Relaxed surfaces of BaLaCuS3 (Pnma)

Miller indices refer to the conventional cell with roughly a = 11.3 Å, b = 4.3 Å, c = 11.8 Å. A slab's termination, or an adsorbate's site, needn't be the most stable one. Unless it was free, the lattice is the bulk crystal's, which may come from another functional.

A (101) slab (8 Ba, 8 Cu, 8 La and 24 S atoms), relaxed in r2SCAN:
48
Lattice="4.2416 0 0 0 16.4101 0 0 0 32.8262" pbc="T T F"
Cu 1.06 4.778 8.33
S 3.181 3.798 8.365
S 1.06 6.899 9.078
Ba 1.06 1.781 9.576
S 3.181 15.724 9.845
Ba 1.06 9.788 9.921
La 3.181 5.739 10.617
S 3.181 12.067 10.733
La 1.06 14.135 11.061
S 3.181 8.574 11.786
Cu 3.181 0.406 11.888
S 3.181 2.781 11.853
Cu 1.06 8.01 12.728
S 1.06 5.651 12.752
S 1.06 16.358 12.906
La 3.181 10.84 13.713
S 1.06 12.848 13.717
La 1.06 2.822 13.84
S 1.06 9.094 14.769
Ba 3.181 15.047 14.886
Ba 3.181 6.667 14.968
S 3.181 1.696 15.586
Cu 1.06 12.695 16.101
S 1.06 4.664 16.268
S 3.181 11.746 16.558
Cu 3.181 3.715 16.726
S 1.06 14.714 17.24
Ba 1.06 1.364 17.94
Ba 1.06 9.743 17.858
S 3.181 7.316 18.058
La 3.181 13.588 18.986
S 3.181 3.563 19.109
La 1.06 5.571 19.113
S 3.181 0.052 19.921
Cu 3.181 8.4 20.099
S 3.181 10.759 20.074
Cu 1.06 16.004 20.938
S 1.06 7.836 21.04
S 1.06 13.629 20.973
La 3.181 2.275 21.765
S 1.06 4.343 22.093
La 1.06 10.671 22.209
Ba 3.181 6.622 22.906
S 1.06 0.686 22.981
Ba 3.181 14.629 23.25
S 3.181 9.511 23.748
Cu 3.181 11.632 24.496
S 1.06 12.612 24.461

A (100) slab (4 Ba, 4 Cu, 4 La and 12 S atoms), relaxed in r2SCAN:
24
Lattice="4.2416 0 0 0 11.8352 0 0 0 27.2427" pbc="T T F"
S 1.06 3.493 8.181
Cu 3.181 2.503 8.352
Ba 3.181 5.707 8.748
S 3.181 0.566 9.53
S 1.06 7.875 9.895
La 1.06 2.022 10.805
La 3.181 9.774 10.806
S 3.181 4.126 11.326
S 1.06 11.155 12.193
Ba 1.06 6.067 12.725
S 3.181 8.35 13.342
Cu 3.181 3.452 13.533
Cu 1.06 9.369 13.71
S 1.06 2.432 13.901
Ba 3.181 0.149 14.518
S 3.181 5.237 15.049
S 1.06 10.044 15.916
La 1.06 3.857 16.437
La 3.181 7.939 16.438
S 3.181 1.957 17.348
S 1.06 6.484 17.713
Ba 1.06 11.625 18.494
Cu 1.06 8.421 18.891
S 3.181 9.41 19.061

A (301) slab (12 Ba, 12 Cu, 12 La and 36 S atoms), relaxed in r2SCAN:
72
Lattice="4.2416 0 0 0 37.281 0 0 0 26.9987" pbc="T T F"
S 1.06 9.177 8.297
Cu 3.181 2.564 8.377
S 1.06 1.569 8.498
S 3.181 24.504 8.625
S 3.181 4.759 8.938
S 3.181 28.267 9.16
La 3.181 7.65 9.329
La 1.06 26.18 9.506
Ba 3.181 36.858 9.602
Ba 3.181 17.927 9.656
S 3.181 32.977 9.696
S 1.06 15.479 9.758
Ba 1.06 30.47 9.945
Ba 1.06 11.606 10.038
S 1.06 20.199 10.135
Cu 1.06 33.748 10.106
Cu 3.181 14.757 10.323
La 3.181 22.37 10.454
La 1.06 3.754 10.565
S 1.06 6.756 11.213
S 3.181 9.795 11.455
S 1.06 24.025 11.46
Cu 3.181 28.356 11.478
S 1.06 35.437 11.59
S 3.181 1.905 11.657
S 3.181 13.219 11.996
Cu 1.06 8.896 12.116
S 1.06 27.529 12.186
S 3.181 30.561 12.462
S 3.181 17.074 12.568
La 3.181 33.645 12.74
La 1.06 15.055 12.874
S 3.181 21.746 13.316
Ba 1.06 19.434 13.428
Ba 3.181 25.469 13.41
Cu 3.181 3.216 13.545
Cu 1.06 22.793 13.454
Ba 1.06 0.54 13.588
Ba 3.181 6.575 13.571
S 1.06 4.263 13.682
La 3.181 10.955 14.125
La 1.06 29.646 14.259
S 1.06 8.935 14.43
S 1.06 32.73 14.536
S 3.181 35.761 14.812
Cu 3.181 17.113 14.883
S 1.06 12.79 15.002
S 1.06 24.104 15.342
S 3.181 27.853 15.408
S 3.181 1.984 15.539
S 1.06 16.214 15.544
Cu 1.06 34.935 15.52
S 3.181 19.254 15.786
La 3.181 22.255 16.433
La 1.06 3.639 16.545
Cu 1.06 11.252 16.675
S 3.181 5.811 16.864
Cu 3.181 29.542 16.893
Ba 3.181 14.403 16.961
Ba 3.181 32.82 17.054
S 3.181 10.53 17.241
Ba 1.06 8.083 17.343
S 1.06 30.313 17.303
Ba 1.06 26.432 17.397
La 3.181 37.11 17.492
La 1.06 18.359 17.67
S 1.06 35.024 17.839
S 1.06 21.251 18.061
S 1.06 1.505 18.373
S 3.181 24.44 18.501
Cu 1.06 23.446 18.622
S 3.181 16.832 18.702

A (012) slab (12 Ba, 12 Cu, 12 La and 36 S atoms), relaxed in r2SCAN:
72
Lattice="11.3675 0 0 0 14.5615 0 0 0 27.2912" pbc="T T F"
S 0.593 13.813 8.392
Cu 2.767 13.13 8.453
S 4.474 0.004 8.918
S 3.033 10.926 8.973
La 0.041 11.188 9.079
Ba 9.376 0.535 9.357
S 8.657 12.159 9.43
Ba 3.654 7.925 9.522
S 10.179 8.642 9.663
Cu 8.409 9.992 9.93
La 5.694 12.258 9.864
S 5.103 5.179 10.046
Cu 2.948 4.642 10.247
S 6.284 9.364 10.353
La 5.349 2.37 10.601
S 1.291 6.081 10.634
S 2.457 2.549 10.777
Ba 7.86 6.712 10.859
S 8.41 3.298 11.006
Ba 2.052 14.143 11.2
Cu 2.784 10.736 11.294
S 6.919 0 11.48
La 11.347 3.761 11.646
S 0.588 11.327 11.833
S 10.758 0.822 12.137
La 0.112 8.421 12.227
S 4.39 12.129 12.381
Cu 8.55 1.36 12.47
S 3.138 8.665 12.474
Ba 9.208 12.559 12.677
Cu 2.845 2.243 13.053
Ba 3.629 5.603 13.096
S 10.064 5.964 13.129
S 8.781 9.381 13.08
La 5.846 9.702 13.243
S 5.051 2.784 13.456
S 6.317 6.835 13.835
La 5.522 14.478 14.048
S 2.587 0.238 14.211
S 1.304 3.656 14.163
Ba 7.739 4.017 14.195
Cu 8.522 7.377 14.238
Ba 2.159 11.622 14.615
S 8.23 0.954 14.818
Cu 2.818 8.26 14.821
S 6.978 12.052 14.91
La 11.255 1.198 15.065
S 0.61 8.798 15.155
S 10.779 12.853 15.458
La 0.02 5.858 15.646
S 4.448 9.62 15.812
Cu 8.584 13.445 15.997
Ba 9.315 10.038 16.091
S 2.958 6.321 16.286
Ba 3.507 2.907 16.432
S 8.911 7.071 16.514
S 10.076 3.539 16.657
La 6.018 7.25 16.691
S 5.083 0.255 16.939
Cu 8.419 4.977 17.045
S 6.264 4.44 17.246
La 5.674 11.923 17.427
Cu 2.958 14.189 17.361
S 1.188 0.977 17.629
Ba 7.713 1.695 17.769
Ba 1.992 9.084 17.935
S 2.71 12.022 17.861
La 11.326 12.993 18.212
S 8.334 13.255 18.319
S 6.894 9.615 18.373
Cu 8.601 11.051 18.838
S 10.774 10.368 18.9
